Relaxed point defects in AlSbO4 (I41md)

Each is one defect in a periodic cell, named by the atoms that it adds and removes. Nearby atoms may have rearranged, and its site needn't be the most stable one. Unless it was free, the lattice is the bulk crystal's, which may come from another functional.

O in place of one Sb atom (Al16O65Sb15, charge -5), loosely relaxed in r2SCAN:
96
Lattice="6.4177 -6.4177 5.9514 6.4177 6.4177 5.9514 -6.4177 -6.4177 5.9514" pbc="T T T"
Al 0.004 -0.012 0.095
O 1.271 0.07 1.328
O 0.432 -2.117 2.686
O -0.822 -0.93 3.856
O -2.031 -3.222 4.407
O 2.004 -3.166 4.432
O 4.434 -3.208 4.401
Sb -0.032 -2.812 4.376
Al 3.154 0.016 4.418
O 4.46 3.243 4.402
O 1.463 0.091 4.723
Al 0.11 0.048 5.783
Al 0.001 -6.313 5.884
O -3.129 -5.187 5.874
O 3.15 -5.181 5.879
O -0.014 -4.355 5.876
O 3.32 -1.239 5.947
O 6.399 1.913 5.95
O 6.403 -4.46 5.963
Sb -3.204 -3.23 5.984
Sb 3.19 -3.214 5.98
O 6.427 -1.932 5.994
O 3.389 1.269 5.954
Sb 3.24 3.23 5.992
O 0.07 -1.86 6.098
O 5.139 -6.433 7.269
Al 0.015 -3.199 7.334
O -1.238 -6.4 7.36
O 1.236 -6.371 7.376
Al 6.418 -3.286 7.448
O 5.202 -0.014 7.386
O 7.648 0.034 7.38
O 1.241 0.063 7.438
Al 6.466 3.171 7.377
Sb -3.325 -6.414 7.482
Sb 3.316 -6.414 7.485
O -1.926 -3.165 7.465
O 1.942 -3.215 7.488
O 4.47 -3.227 7.46
Sb 3.215 0.009 7.472
O 4.491 3.277 7.487
O 0.02 -8.397 8.863
O -3.139 -7.699 8.944
Sb -0.02 -6.412 8.924
O -3.102 -5.127 8.95
O -0.006 -4.421 8.852
O 6.407 -4.38 8.88
Al -3.199 -3.235 8.881
Al 3.228 -3.237 8.875
O 0.024 -1.986 8.869
O 6.448 -1.915 8.872
O 6.37 1.973 8.875
O 3.077 -7.69 8.971
O 3.17 -5.146 8.978
O 3.22 -1.275 8.954
O 9.604 -1.275 8.959
Sb 6.419 0.048 8.971
O 3.234 1.284 8.957
O 9.62 1.282 8.969
O 2.005 -3.223 10.347
O 4.436 -3.204 10.344
O 1.968 -9.645 10.365
O -1.268 -6.438 10.429
O 1.24 -6.402 10.435
Al 3.151 -6.426 10.38
Sb 6.456 -3.281 10.39
Sb 0.025 -3.207 10.431
O 8.46 -3.225 10.375
O 1.288 0.008 10.444
Al 3.228 0.002 10.376
O 7.698 0.026 10.449
Al 9.614 0.008 10.381
Sb -0.011 -9.616 10.46
O 5.14 -0.006 10.45
O 4.952 -6.397 10.777
O 3.265 -1.238 11.827
O 9.544 -1.229 11.83
O 3.073 -7.67 11.889
Al -0.013 -6.432 11.857
O 3.167 -5.2 11.854
Sb 3.276 -3.209 11.912
O 0.038 -1.972 11.897
O 6.441 -1.946 11.881
O 6.397 -4.459 11.958
O 2.017 -3.328 13.337
Al 6.428 -3.193 13.314
O 1.954 -9.66 13.422
Sb 3.219 -6.41 13.43
O 5.19 -6.393 13.395
O 4.518 -3.206 13.425
O 8.36 -3.23 13.416
O 6.422 -4.409 14.836
Al 3.169 -3.175 14.824
Al 9.626 -3.183 14.841
Sb 6.418 -6.407 14.941
O 5.136 -6.427 16.399

O in place of one Sb atom (Al16O65Sb15, charge -2, atomic moments summing to 0.9 μB), loosely relaxed in r2SCAN:
96
Lattice="6.4177 -6.4177 5.9514 6.4177 6.4177 5.9514 -6.4177 -6.4177 5.9514" pbc="T T T"
Al 0.002 0.001 0.135
O 1.264 0.004 1.398
O 0.006 -2.084 2.918
O 3.246 -1.272 3.023
O 3.246 1.275 3.023
O -1.997 -3.208 4.408
O 2.002 -3.211 4.409
O 4.435 -3.195 4.413
Al 3.331 0.001 4.376
O 4.435 3.197 4.413
Sb 0.003 -3.17 4.454
O 1.111 -0.002 4.533
O -3.142 -5.182 5.877
O 3.148 -5.182 5.876
O 3.148 -1.203 5.866
O 3.151 1.204 5.866
O 0.002 -4.46 5.951
O 6.419 -4.459 5.979
Sb -3.188 -3.218 5.977
Sb 3.194 -3.219 5.977
O 0.002 -1.923 6.003
O 6.42 -1.922 5.985
O 6.42 1.924 5.985
O 6.42 4.461 5.979
Al 0 -0.001 6.055
O 5.157 -6.417 7.349
O -1.245 -6.417 7.38
O 1.249 -6.416 7.378
Al 0.002 -3.207 7.382
O 4.46 -3.182 7.45
Al 6.42 -3.247 7.421
O 5.184 -0.001 7.357
O 7.655 0.001 7.358
Al 6.42 3.248 7.422
Sb -3.313 -6.417 7.466
Sb 3.317 -6.417 7.465
O -1.921 -3.196 7.471
O 1.926 -3.196 7.471
O 1.224 0.001 7.45
Sb 3.212 0.001 7.471
O 4.46 3.185 7.45
O 0.003 -8.404 8.874
Sb 0.004 -6.417 8.914
O 0.002 -4.43 8.875
O 6.422 -4.333 8.871
Al -3.209 -3.224 8.879
Al 3.213 -3.224 8.879
O 0.003 -1.987 8.892
O 6.42 -1.933 8.858
O 3.212 -1.276 8.948
O 9.627 -1.276 8.948
O 3.213 1.277 8.948
O 9.627 1.276 8.948
O 6.419 1.933 8.859
O 3.175 -7.691 8.973
O 3.176 -5.143 8.973
Sb 6.419 0 8.955
Sb 0.002 0 9.052
O 6.41 -6.411 9.593
Al 3.098 -6.417 10.328
O 1.987 -9.615 10.364
O -1.241 -6.417 10.437
O 1.249 -6.417 10.437
O 1.987 -3.22 10.364
O 4.421 -3.207 10.361
Sb 6.42 -3.245 10.407
O 8.419 -3.207 10.361
Al 3.224 0.001 10.375
O 5.145 -0.001 10.437
O 7.693 0 10.437
Al 9.615 0 10.375
Sb 0.002 -9.621 10.464
O 5.293 -6.42 10.493
Sb 0.002 -3.213 10.464
O 1.294 0.001 10.48
O 3.271 -7.621 11.819
O 3.27 -5.213 11.819
O 3.273 -1.235 11.829
O 9.565 -1.235 11.828
Al 6.419 0.002 11.845
Al 0.003 -6.417 11.856
Sb 3.229 -3.198 11.929
Sb 9.611 -3.198 11.929
O 6.42 -1.956 11.904
O 6.419 -4.494 11.953
Al 6.42 -3.21 13.334
O 1.962 -9.601 13.401
Sb 3.209 -6.417 13.423
O 5.197 -6.418 13.403
O 1.962 -3.233 13.402
O 4.496 -3.221 13.423
O 8.343 -3.222 13.422
O 6.419 -4.429 14.843
Al 3.208 -3.192 14.83
Al 9.631 -3.192 14.83
O 5.128 -6.417 16.432

O in place of one Sb atom (Al16O65Sb15, charge -4, atomic moments summing to 0.9 μB), loosely relaxed in r2SCAN:
96
Lattice="6.4177 -6.4177 5.9514 6.4177 6.4177 5.9514 -6.4177 -6.4177 5.9514" pbc="T T T"
Al 0.027 -0.003 0.057
O 1.256 0.004 1.342
O 0.05 -2.062 2.907
O -2.001 -3.176 4.415
O 2.019 -3.198 4.426
O 4.441 -3.227 4.413
Sb 0.019 -3.124 4.442
Al 3.128 -0.001 4.424
O 4.441 3.225 4.414
O 1.426 0.007 4.711
Al 0.133 0.008 5.828
O -3.142 -5.184 5.876
O 3.107 -5.183 5.884
O 0.001 -4.447 5.939
Sb -3.197 -3.223 5.987
Sb 3.21 -3.225 5.995
O -0.023 -1.923 5.994
O 6.411 -1.935 5.996
O 3.331 -1.254 5.952
O 3.337 1.25 5.955
O 6.409 1.933 5.995
O 5.112 -6.404 7.141
O -1.253 -6.42 7.369
O 1.226 -6.418 7.396
Al 6.422 -3.288 7.441
Al -0.002 -3.198 7.367
O 1.237 -0.004 7.437
O 5.201 -0.005 7.398
O 7.645 -0.005 7.385
Al 6.424 3.263 7.431
Sb -3.332 -6.418 7.49
Sb 3.31 -6.421 7.488
O 4.469 -3.254 7.48
O -1.925 -3.187 7.472
O 1.925 -3.184 7.475
Sb 3.218 -0.003 7.479
O 4.47 3.255 7.481
O -0.002 -8.408 8.87
Sb -0.041 -6.417 8.933
O -0.004 -4.427 8.868
O 6.433 -4.385 8.87
Al -3.211 -3.243 8.887
Al 3.212 -3.234 8.89
O 0.002 -1.995 8.878
O 6.422 -1.95 8.878
O 6.417 1.933 8.877
O -3.14 -7.704 8.959
O 3.107 -7.693 8.984
O -3.135 -5.133 8.958
O 3.126 -5.144 8.98
O 3.23 -1.283 8.964
O 9.612 -1.283 8.962
Sb 6.424 -0.008 8.972
O 3.229 1.278 8.963
O 9.612 1.279 8.963
O 5.452 -6.506 9.393
O 1.983 -9.631 10.365
O -1.281 -6.42 10.442
O 1.223 -6.415 10.448
Al 3.096 -6.412 10.384
Sb 6.436 -3.309 10.399
O 1.983 -3.21 10.363
O 4.416 -3.241 10.373
O 8.437 -3.227 10.375
O 1.283 -0.003 10.436
Al 3.224 -0.001 10.38
Al 9.616 -0.001 10.389
Sb 0 -9.618 10.46
Sb 0.001 -3.217 10.456
O 5.146 -0.004 10.451
O 7.693 -0.003 10.452
O 4.983 -6.357 10.698
O 3.27 -1.235 11.829
O 9.53 -1.239 11.835
O 0.019 -10.88 11.911
O 3.139 -7.65 11.875
Al -0.028 -6.421 11.867
O 3.124 -5.186 11.882
Sb 3.221 -3.196 11.94
Sb 9.627 -3.198 11.947
O 0.018 -1.959 11.912
O 6.42 -1.971 11.889
Al 6.42 -0.004 11.856
O 6.414 -4.487 11.966
Al 6.42 -3.213 13.323
O 1.957 -9.636 13.416
Sb 3.213 -6.42 13.441
O 5.195 -6.416 13.352
O 1.958 -3.208 13.414
O 4.494 -3.231 13.426
O 8.347 -3.23 13.43
O 6.423 -4.422 14.833
Al 3.205 -3.177 14.838
Al 9.627 -3.185 14.841
Sb 6.409 -6.417 14.933
O 5.128 -6.42 16.373

Al in place of one O atom (Al17O63Sb16, charge +1), loosely relaxed in r2SCAN:
96
Lattice="6.4177 -6.4177 5.9514 6.4177 6.4177 5.9514 -6.4177 -6.4177 5.9514" pbc="T T T"
O 1.308 0.247 1.532
O -0.034 -1.959 2.952
O 3.228 -1.299 3.028
O 1.977 -3.211 4.413
O 4.422 -3.198 4.434
O 1.331 0.237 4.43
O -2.011 -3.179 4.455
Sb -0.015 -3.191 4.516
Al 3.27 -0.079 4.467
O 4.501 3.277 4.45
O -3.159 -5.213 5.913
O 3.162 -5.199 5.89
O 3.187 -1.248 5.928
O 3.264 1.206 5.913
O -0.029 -4.47 5.994
O 6.389 -4.41 6.028
Sb -3.243 -3.259 6.015
Sb 3.183 -3.233 5.989
O 0.102 -1.913 5.989
O 6.413 1.969 5.989
Sb 3.211 3.187 5.992
O 5.052 -6.619 7.151
Al 6.325 -2.979 7.312
Sb -3.174 -6.536 7.429
O -1.224 -6.459 7.368
Sb 3.126 -6.47 7.42
O 1.175 -6.413 7.378
Al 0.037 -3.196 7.394
O 1.222 0.021 7.409
O 5.18 0.03 7.367
O 7.63 0.071 7.394
Al 6.413 3.249 7.405
O 1.947 -3.255 7.494
O 4.489 -3.218 7.486
O -1.945 -3.144 7.468
Sb 3.202 0.007 7.488
O 4.484 3.245 7.462
O 6.383 -1.902 8.806
O 0.002 -8.392 8.87
O -3.138 -5.18 8.938
O 3.295 -5.209 8.932
O -0.044 -4.421 8.873
Al 3.197 -3.219 8.89
O 0.021 -1.976 8.878
O 6.379 2.026 8.883
Al 3.213 3.197 8.889
O 3.207 -7.71 8.955
Sb -0.027 -6.404 8.956
Sb 5.908 -6.444 8.978
Al 7.927 -4.871 9.014
O 3.187 -1.275 8.954
O 9.596 -1.226 8.971
Sb 6.393 0.047 8.95
O 3.223 1.288 8.96
O 9.633 1.298 8.958
O 8.53 -3.366 10.279
O 1.981 -3.267 10.345
O 1.971 -9.658 10.388
Sb -0.014 -9.622 10.429
Al 3.124 -6.471 10.407
O -1.275 -6.411 10.449
O 1.256 -6.373 10.42
Sb 6.326 -3.273 10.407
O 4.345 -3.218 10.371
Al 3.205 0.012 10.353
O 5.12 0.009 10.438
Al 9.599 0.034 10.368
O 7.667 0.055 10.424
Sb 0.04 -3.18 10.463
O 1.273 0.065 10.452
O 4.986 -6.601 10.702
O 3.167 -1.255 11.801
O 9.468 -1.259 11.787
Al 6.403 -0.017 11.82
Al 0.012 -12.794 11.867
O 0.027 -8.276 11.869
O 3.013 -7.708 11.945
Al 6.43 -6.38 11.883
Al 0.004 -6.345 11.858
O 3.152 -5.213 11.857
Sb 3.172 -3.24 11.946
O 6.429 -1.963 11.869
O 0.119 -1.897 11.942
O 6.361 -4.506 12.013
Al 6.408 -3.209 13.319
O 5.173 -6.459 13.372
Sb 3.196 -6.389 13.432
O 1.922 -3.195 13.442
O 4.459 -3.176 13.412
O 8.35 -3.223 13.42
O 1.857 -9.821 13.612
O 6.389 -4.417 14.829
Al 3.201 -3.219 14.842
Al 3.403 -9.426 14.886
Sb 6.404 -6.402 14.925
O 5.134 -6.407 16.398

Al in place of one O atom (Al17O63Sb16, charge +3), loosely relaxed in r2SCAN:
96
Lattice="6.4177 -6.4177 5.9514 6.4177 6.4177 5.9514 -6.4177 -6.4177 5.9514" pbc="T T T"
O 1.167 0.295 1.319
O 0.012 -2 2.859
O 3.176 -1.269 2.957
O 3.188 1.271 2.974
Sb -0.038 -0.075 3.055
O -1.952 -3.205 4.35
O 1.957 -3.181 4.35
O 4.39 -3.222 4.438
Al 3.24 -0.017 4.389
O 4.433 3.177 4.405
Sb -0.004 -3.194 4.493
O 1.285 -0.066 4.487
O -3.18 -5.189 5.872
O 3.191 -5.229 5.889
Sb 3.089 -3.274 5.927
Sb -3.107 -3.187 5.929
O 3.183 1.206 5.863
O 0.031 -4.49 5.954
O -0.005 -1.939 5.971
O 6.315 -1.805 5.983
O 3.364 -1.265 5.987
O 6.427 1.896 5.971
O 6.428 4.354 5.973
Al 7.02 -4.29 7.223
O 5.245 -6.351 7.328
O -1.189 -6.453 7.381
O 1.235 -6.475 7.391
Sb -3.138 -6.407 7.444
O 4.437 -3.352 7.407
Al -0.007 -3.233 7.383
Al 5.27 -1.841 7.398
O 1.189 -0.046 7.375
O 5.191 -0.033 7.43
O 7.641 0.022 7.403
O 4.476 3.144 7.442
Al 6.422 3.141 7.373
Sb 3.209 -6.442 7.46
O -1.905 -3.223 7.453
O 1.908 -3.224 7.463
Sb 3.108 0.092 7.466
O 0.017 -4.493 8.838
O 3.36 -1.309 8.845
O 3.263 -7.704 8.931
O 3.224 -5.173 8.938
O 6.429 -4.494 8.895
Al 3.137 -3.303 8.89
Al -3.162 -3.211 8.873
O -0.011 -2.013 8.886
O 6.326 -1.916 8.865
O 9.635 -1.293 8.936
O 6.425 2.009 8.87
O -0.004 -8.488 8.967
Sb 0.018 -6.514 8.962
Sb 6.517 0.088 9.036
O 3.177 1.272 8.98
O 9.634 1.258 8.965
O 4.424 -3.223 10.331
O 8.392 -3.193 10.322
O 2.028 -9.585 10.379
O -1.268 -6.374 10.419
O 1.311 -6.415 10.419
Al 3.207 -6.436 10.361
Sb -0.004 -3.307 10.398
O 1.98 -3.213 10.355
Sb 6.409 -3.201 10.448
O 1.268 -0.053 10.446
Al 3.261 -0.022 10.358
O 5.177 0.024 10.449
Al 9.65 -0.03 10.36
O 5.125 -6.449 10.457
O 7.746 -0.025 10.492
Sb 0.004 -9.759 10.581
Al 0.08 -6.341 11.792
O 3.213 -5.208 11.84
O 3.184 -1.223 11.844
O 9.68 -1.24 11.845
Al -0.019 -0.328 11.788
O 3.209 -7.642 11.857
Al 6.397 -6.417 11.858
O 6.421 -4.5 11.904
Sb 3.219 -3.228 11.929
Sb 9.612 -3.211 11.916
O 6.415 -1.947 11.929
Al 6.439 -0.02 11.877
O 5.192 -6.436 13.336
O 2.002 -9.695 13.359
Sb 3.22 -6.415 13.42
O 1.942 -3.237 13.402
O 4.494 -3.218 13.406
Al 6.415 -3.237 13.373
O 8.347 -3.234 13.404
O 6.425 -4.478 14.832
Al 3.236 -3.225 14.803
Al 9.609 -3.196 14.81
Sb 6.395 -6.437 14.905
O 5.157 -6.418 16.43

Al in place of one O atom (Al17O63Sb16, charge +5), loosely relaxed in r2SCAN:
96
Lattice="6.4177 -6.4177 5.9514 6.4177 6.4177 5.9514 -6.4177 -6.4177 5.9514" pbc="T T T"
O 1.221 0.276 1.506
O -0.018 -2.017 2.874
O 3.208 -1.339 2.976
O 1.957 -3.243 4.332
O 1.247 0.162 4.299
O -2.025 -3.2 4.388
Al 3.273 -0.1 4.4
O 4.439 3.227 4.409
Sb -0.04 -3.203 4.483
O 4.461 -3.249 4.466
O -3.174 -5.224 5.913
O 3.202 -5.206 5.897
Sb 3.059 -3.256 5.936
O 0.091 -1.888 5.912
O 3.156 -1.269 5.873
O 3.24 1.164 5.856
Sb 3.175 3.161 5.945
O -0.016 -4.457 5.955
Sb -3.188 -3.241 5.981
O 6.365 1.906 5.957
O -1.2 -6.445 7.341
O 5.189 -6.417 7.286
Sb -3.126 -6.561 7.397
Sb 3.16 -6.47 7.43
O 1.208 -6.384 7.356
Al 0.015 -3.161 7.356
O 4.357 -3.24 7.419
O -1.851 -3.1 7.406
Al 5.685 -2.173 7.415
O 5.217 -0.324 7.363
O 1.184 0.035 7.381
O 7.615 -0.002 7.383
O 4.467 3.194 7.403
Al 6.391 3.159 7.363
O 1.872 -3.238 7.467
Sb 3.136 -0.021 7.45
Al 8.048 -4.64 8.705
O 0.017 -8.354 8.755
O -0.063 -4.415 8.842
O 6.341 2.007 8.84
Al 3.219 3.171 8.825
O 3.21 -7.74 8.92
Sb 0.001 -6.371 8.91
O -3.125 -5.233 8.899
O 3.237 -5.2 8.915
O 6.297 -4.472 8.922
Al 3.112 -3.278 8.872
O -0.013 -1.959 8.903
O 3.168 -1.296 8.927
O 3.254 1.256 8.909
Sb 6.171 -6.529 8.968
O 6.454 -1.92 8.954
O 9.654 -1.174 8.973
Sb 6.471 0.093 9.011
O 8.371 -3.385 10.196
Sb -0.013 -9.495 10.266
Al 3.153 -6.467 10.347
O 1.951 -3.281 10.338
O 4.368 -3.201 10.323
Al 3.221 0.01 10.332
O 1.925 -9.745 10.398
O -1.248 -6.496 10.419
O 1.267 -6.427 10.392
Sb 0.003 -3.244 10.418
O 5.148 0.002 10.43
Al 9.638 0.062 10.368
O 5.06 -6.497 10.509
Sb 6.308 -3.188 10.469
O 1.246 0.104 10.485
O 7.723 0.072 10.457
Al 0.057 -6.327 11.79
O 3.178 -5.224 11.807
O 3.121 -1.263 11.778
O 9.582 -1.262 11.794
Al 0.018 -0.247 11.843
Al 6.432 0.029 11.837
O 0.095 -8.433 11.858
O 3.101 -7.683 11.871
Al 6.404 -6.391 11.851
O 6.38 -4.488 11.901
Sb 3.167 -3.257 11.906
O 0.056 -2.008 11.931
O 6.457 -1.919 11.896
O 5.184 -6.427 13.336
Al 6.406 -3.21 13.276
Sb 3.21 -6.381 13.391
O 1.906 -3.25 13.388
O 8.33 -3.264 13.375
O 4.468 -3.184 13.359
O 2.084 -9.73 13.548
Al 3.488 -9.328 14.796
O 6.375 -4.405 14.79
Al 3.193 -3.251 14.775
Sb 6.392 -6.392 14.919
O 3.23 -5.118 14.878
O 5.171 -6.334 16.462

Al in place of one O atom (Al17O63Sb16, charge -1), loosely relaxed in r2SCAN:
96
Lattice="6.4177 -6.4177 5.9514 6.4177 6.4177 5.9514 -6.4177 -6.4177 5.9514" pbc="T T T"
O 0.014 -1.952 2.941
O 3.149 -1.255 2.98
Sb 0.461 -0.022 3.001
O 3.111 1.235 2.969
O -1.981 -3.208 4.415
O 1.99 -3.181 4.391
O 4.438 3.155 4.383
Sb 0.032 -3.193 4.516
Al 3.253 -0.012 4.454
O 1.379 -0.124 4.716
O 3.074 -5.341 5.886
O -3.18 -5.199 5.873
O 6.351 -1.877 5.932
O 3.314 -1.117 5.933
O 3.241 1.269 5.904
O 0.011 -4.472 5.993
O 6.414 -4.42 5.997
Sb 3.317 -3.254 5.991
Sb -3.201 -3.233 5.986
O -0.096 -1.912 5.987
O 6.4 1.963 5.983
Sb 3.251 3.193 6.004
O 6.298 4.512 5.988
O -5.084 -6.579 7.146
Al 6.457 -3.003 7.342
Sb -3.15 -6.453 7.413
Sb 3.168 -6.53 7.416
O -1.2 -6.414 7.368
O 1.202 -6.449 7.381
Al 0.018 -3.193 7.406
O 1.218 -0.057 7.427
O 7.632 0.038 7.354
O 5.19 0.074 7.394
Al 6.395 3.242 7.404
O 5.104 -6.253 7.453
O -1.955 -3.25 7.48
Sb 3.195 0.039 7.459
O 4.497 3.22 7.51
O 1.879 -3.147 7.576
O 4.806 -3.519 8.013
O 0.052 -8.381 8.843
O 6.53 -1.881 8.816
O -0.005 -4.437 8.882
Al -3.202 -3.212 8.885
Al 3.062 -3.034 8.919
O -0.085 -1.965 8.889
O 9.627 -1.281 8.945
Sb 6.423 0.04 8.947
O 9.574 1.271 8.948
O 6.424 2.02 8.878
Al 3.204 3.203 8.892
O 3.17 -7.719 8.978
Sb 0.004 -6.41 8.951
O 3.142 -5.215 8.97
O 3.26 -1.23 8.957
O 3.188 1.293 8.957
Al 4.904 -4.883 9.139
O -1.916 -9.613 10.114
Sb -0.028 -9.622 10.407
O 1.978 -9.614 10.387
Al 3.112 -6.508 10.42
O -1.281 -6.374 10.408
O 5.052 -6.211 10.439
O 4.276 -3.363 10.366
Sb 6.528 -3.281 10.442
O 8.505 -3.195 10.368
O 1.904 -3.141 10.391
O 1.266 -0.007 10.441
Al 3.22 0.017 10.356
O 5.149 0.044 10.43
O 7.684 0.002 10.431
Al 9.596 -0.007 10.358
O 1.245 -6.424 10.456
Sb -0.045 -3.182 10.453
O 9.663 -1.295 11.803
O 3.319 -1.248 11.791
Al 6.427 -0.008 11.823
O 3.196 -7.672 11.877
Al -0.036 -6.361 11.857
Al 6.393 -6.377 11.891
O 3.11 -5.22 11.868
Sb 3.171 -3.231 11.946
O 6.421 -1.957 11.895
Al 12.783 0.045 11.858
O 6.486 -4.513 12.068
Al 6.429 -3.212 13.334
O 1.904 -9.656 13.429
Sb 3.189 -6.413 13.434
O 5.167 -6.403 13.357
O 1.902 -3.172 13.41
O 4.462 -3.216 13.391
O 8.379 -3.171 13.421
O 6.497 -4.432 14.81
Al 3.194 -3.213 14.818
Sb 6.409 -6.401 14.921
O 5.121 -6.356 16.389

Al in place of one O atom (Al17O63Sb16, charge -3), loosely relaxed in r2SCAN:
96
Lattice="6.4177 -6.4177 5.9514 6.4177 6.4177 5.9514 -6.4177 -6.4177 5.9514" pbc="T T T"
O 1.374 -0.134 1.426
O -0.111 -2.086 2.942
Al -3.151 -3.163 2.951
O 3.233 1.252 3.021
Al 3.167 3.138 2.952
O 1.845 -3.29 4.121
O 4.35 -3.306 4.358
Al 3.167 0.004 4.423
O 4.418 3.167 4.424
O -1.941 -3.262 4.487
Sb 0.005 -3.25 4.5
O 1.219 -0.04 4.462
Al 4.801 -4.797 5.196
O 3.204 -5.292 5.643
O -3.159 -5.22 5.93
O 3.282 -1.079 5.913
Al 0.008 -0.036 5.89
Al 6.408 -0.031 5.945
O 3.181 1.274 5.908
Al 0.031 -6.405 5.964
O 0.042 -4.495 6.04
Sb -3.185 -3.246 6.027
O 0.057 -1.991 6.028
O 6.403 1.946 6.019
O 6.354 4.512 6.033
Sb 2.797 -3.063 6.137
O 6.416 -1.914 6.145
O 6.035 -4.938 6.456
O -1.175 -6.41 7.418
O 1.293 -6.384 7.434
O 1.259 -0.091 7.354
O 5.189 0.032 7.377
O 7.641 0.022 7.433
Sb -3.143 -6.462 7.505
Al 6.27 -3.262 7.484
O -1.939 -3.227 7.517
Al -0.029 -3.214 7.478
Sb 3.231 0.046 7.487
O 4.472 3.24 7.462
Al 6.395 3.184 7.454
Sb 3.414 -6.428 7.584
O 4.386 -3.243 7.566
O 1.752 -3.152 7.893
O 0.046 -8.377 8.839
Sb 6.211 -6.438 8.947
O 6.382 -1.959 8.912
O 9.565 -1.354 8.946
Sb 0.072 0.02 8.91
O 6.299 1.92 8.863
Al 9.598 3.198 8.906
O -3.133 -7.709 8.995
Sb 0.071 -6.404 8.986
O -0.089 -4.44 8.952
O 6.408 -4.354 8.972
Al 3.185 -3.262 8.981
O -0.135 -1.941 8.978
O 3.267 -1.226 8.979
Sb 6.354 -0.01 8.959
O 9.638 1.181 8.975
O 3.245 1.308 8.965
O 3.18 -7.737 9.121
O 3.145 -5.129 9.169
Al 9.368 -0.165 10.35
O 2.139 -9.636 10.377
Sb 0.156 -9.51 10.45
O 8.381 -3.258 10.352
O 4.416 -3.189 10.436
O 1.366 0.009 10.419
Al 3.287 0 10.386
O 7.596 -0.031 10.448
O 1.267 -6.463 10.529
O -1.241 -6.431 10.45
Al 3.212 -6.443 10.45
Sb -0.036 -3.213 10.495
Sb 6.409 -3.196 10.488
O 1.944 -3.134 10.476
O 5.144 0.016 10.497
O 5.08 -6.467 10.643
O 9.546 -1.31 11.722
O 3.159 -7.686 11.924
O 3.172 -5.206 11.92
O 6.433 -4.487 11.944
Sb 9.595 -3.193 11.944
O 3.294 -1.242 11.862
Al 0.332 -0.128 11.894
Sb 3.208 -3.223 11.986
O 6.428 -1.929 11.97
Al 6.44 -3.243 13.349
O 1.898 -9.739 13.405
Sb 3.216 -6.457 13.446
O 5.201 -6.498 13.352
O 1.914 -3.204 13.417
O 4.48 -3.231 13.45
O 8.365 -3.188 13.454
O 6.483 -4.505 14.645
O 5.255 -6.361 16.392

Al in place of one O atom (Al17O63Sb16, charge +2, atomic moments summing to 0.9 μB), loosely relaxed in r2SCAN:
96
Lattice="6.4177 -6.4177 5.9514 6.4177 6.4177 5.9514 -6.4177 -6.4177 5.9514" pbc="T T T"
O 1.271 0.264 1.595
O -0.021 -1.981 2.947
O 3.214 -1.3 3.027
O -2.004 -3.192 4.45
O 1.974 -3.222 4.413
O 4.421 -3.195 4.433
O 1.283 0.234 4.365
Sb -0.012 -3.223 4.521
Al 3.302 -0.088 4.459
O 4.481 3.268 4.453
O -3.192 -5.217 5.929
O 3.174 -5.202 5.9
O 3.167 -1.244 5.916
O 3.225 1.199 5.892
O -0.027 -4.482 6.004
O 6.397 -4.411 6.022
Sb -3.237 -3.253 6.005
Sb 3.181 -3.231 5.987
O 0.087 -1.912 5.972
O 6.41 1.963 5.985
Sb 3.204 3.185 5.996
O 5.103 -6.53 7.233
Al 6.311 -2.99 7.299
Sb -3.164 -6.537 7.436
O -1.219 -6.464 7.371
Sb 3.136 -6.457 7.439
O 1.183 -6.418 7.379
Al 0.034 -3.195 7.396
O 1.213 0.02 7.405
O 5.177 0.009 7.37
O 7.624 0.044 7.4
Al 6.407 3.223 7.398
O 1.938 -3.247 7.487
O 4.483 -3.213 7.482
O -1.938 -3.143 7.457
Sb 3.195 0.003 7.485
O 4.481 3.231 7.46
O 6.38 -1.948 8.827
O 0.002 -8.39 8.866
O -3.112 -5.181 8.941
O 3.282 -5.193 8.939
O -0.047 -4.417 8.879
Al 3.184 -3.214 8.885
O 0.003 -1.973 8.883
O 6.378 2.01 8.883
Al 3.213 3.194 8.887
O 3.221 -7.707 8.956
Sb 6.026 -6.495 8.995
Sb -0.015 -6.401 8.956
Al 7.984 -4.801 8.998
O 3.178 -1.276 8.953
O 9.603 -1.217 8.974
Sb 6.386 0.03 8.957
O 3.217 1.284 8.957
O 9.63 1.298 8.958
O 8.488 -3.369 10.259
O 1.973 -9.655 10.385
Sb -0.013 -9.617 10.423
Al 3.124 -6.458 10.394
O -1.266 -6.419 10.449
O 1.262 -6.375 10.423
O 1.975 -3.256 10.35
Sb 6.303 -3.266 10.419
O 4.344 -3.211 10.368
Al 3.194 0.009 10.352
O 5.115 -0.002 10.445
O 7.667 0.038 10.426
Al 9.602 0.04 10.374
Sb 0.032 -3.176 10.466
O 1.265 0.063 10.455
O 5.02 -6.551 10.647
O 3.142 -1.251 11.813
O 9.518 -1.254 11.807
Al 6.407 -0.016 11.827
Al 0.002 -12.78 11.855
O 0.033 -8.281 11.87
O 3.051 -7.697 11.93
Al 0.007 -6.354 11.857
Al 6.413 -6.387 11.904
O 3.164 -5.213 11.852
Sb 3.163 -3.24 11.948
O 6.431 -1.966 11.869
O 6.371 -4.503 11.99
O 0.088 -1.891 11.953
Al 6.406 -3.204 13.325
O 5.168 -6.451 13.366
Sb 3.189 -6.384 13.43
O 1.915 -3.203 13.442
O 4.458 -3.175 13.406
O 8.345 -3.222 13.417
O 1.871 -9.812 13.611
O 6.387 -4.417 14.824
Al 3.2 -3.228 14.842
Al 3.426 -9.4 14.874
Sb 6.399 -6.4 14.926
O 5.13 -6.398 16.405
